Relaxed crystal structures

Ir5Pd (Cmmm), relaxed in r2SCAN:
{"group": "Cmmm", "cell": {"a": 3.848, "b": 11.593, "c": 3.847}, "sites": [["Ir", "2a", 0, 0, 0], ["Ir", "4i", 0, 0.3314, 0], ["Ir", "4j", 0, 0.1715, 0.5], ["Pd", "2c", 0.5, 0, 0.5]]}

ThGe2 (Cmmm), relaxed in r2SCAN:
{"group": "Cmmm", "cell": {"a": 4.016, "b": 16.908, "c": 4.153}, "sites": [["Th", "4i", 0, 0.363, 0], ["Ge", "2a", 0, 0, 0], ["Ge", "2c", 0.5, 0, 0.5], ["Ge", "4j", 0, 0.2032, 0.5]]}

HfPd5 (Cmmm), relaxed in r2SCAN:
{"group": "Cmmm", "cell": {"a": 3.995, "b": 11.705, "c": 3.989}, "sites": [["Hf", "2a", 0, 0, 0], ["Pd", "2c", 0.5, 0, 0.5], ["Pd", "4i", 0, 0.3368, 0], ["Pd", "4j", 0, 0.1661, 0.5]]}

V5Ir (Cmmm), relaxed in r2SCAN:
{"group": "Cmmm", "cell": {"a": 4.299, "b": 12.507, "c": 2.956}, "sites": [["V", "2a", 0, 0, 0], ["V", "4i", 0, 0.3293, 0], ["V", "4j", 0, 0.1659, 0.5], ["Ir", "2c", 0.5, 0, 0.5]]}

LuGa2 (Cmmm), relaxed in r2SCAN:
{"group": "Cmmm", "cell": {"a": 4.196, "b": 13.079, "c": 4.235}, "sites": [["Lu", "4i", 0, 0.3484, 0], ["Ga", "2a", 0, 0, 0], ["Ga", "2c", 0.5, 0, 0.5], ["Ga", "4j", 0, 0.178, 0.5]]}

LaSn2 (Cmmm), relaxed in r2SCAN:
{"group": "Cmmm", "cell": {"a": 4.519, "b": 16.909, "c": 4.665}, "sites": [["La", "4i", 0, 0.3572, 0], ["Sn", "2a", 0, 0, 0], ["Sn", "2c", 0.5, 0, 0.5], ["Sn", "4j", 0, 0.1918, 0.5]]}

LaGe2 (Cmmm), relaxed in r2SCAN:
{"group": "Cmmm", "cell": {"a": 4.001, "b": 18.244, "c": 4.085}, "sites": [["La", "4i", 0, 0.365, 0], ["Ge", "2a", 0, 0, 0], ["Ge", "2c", 0.5, 0, 0.5], ["Ge", "4j", 0, 0.21, 0.5]]}

LuIn2 (Cmmm), relaxed in r2SCAN:
{"group": "Cmmm", "cell": {"a": 4.522, "b": 14.013, "c": 4.579}, "sites": [["Lu", "4i", 0, 0.3443, 0], ["In", "2a", 0, 0, 0], ["In", "2c", 0.5, 0, 0.5], ["In", "4j", 0, 0.176, 0.5]]}
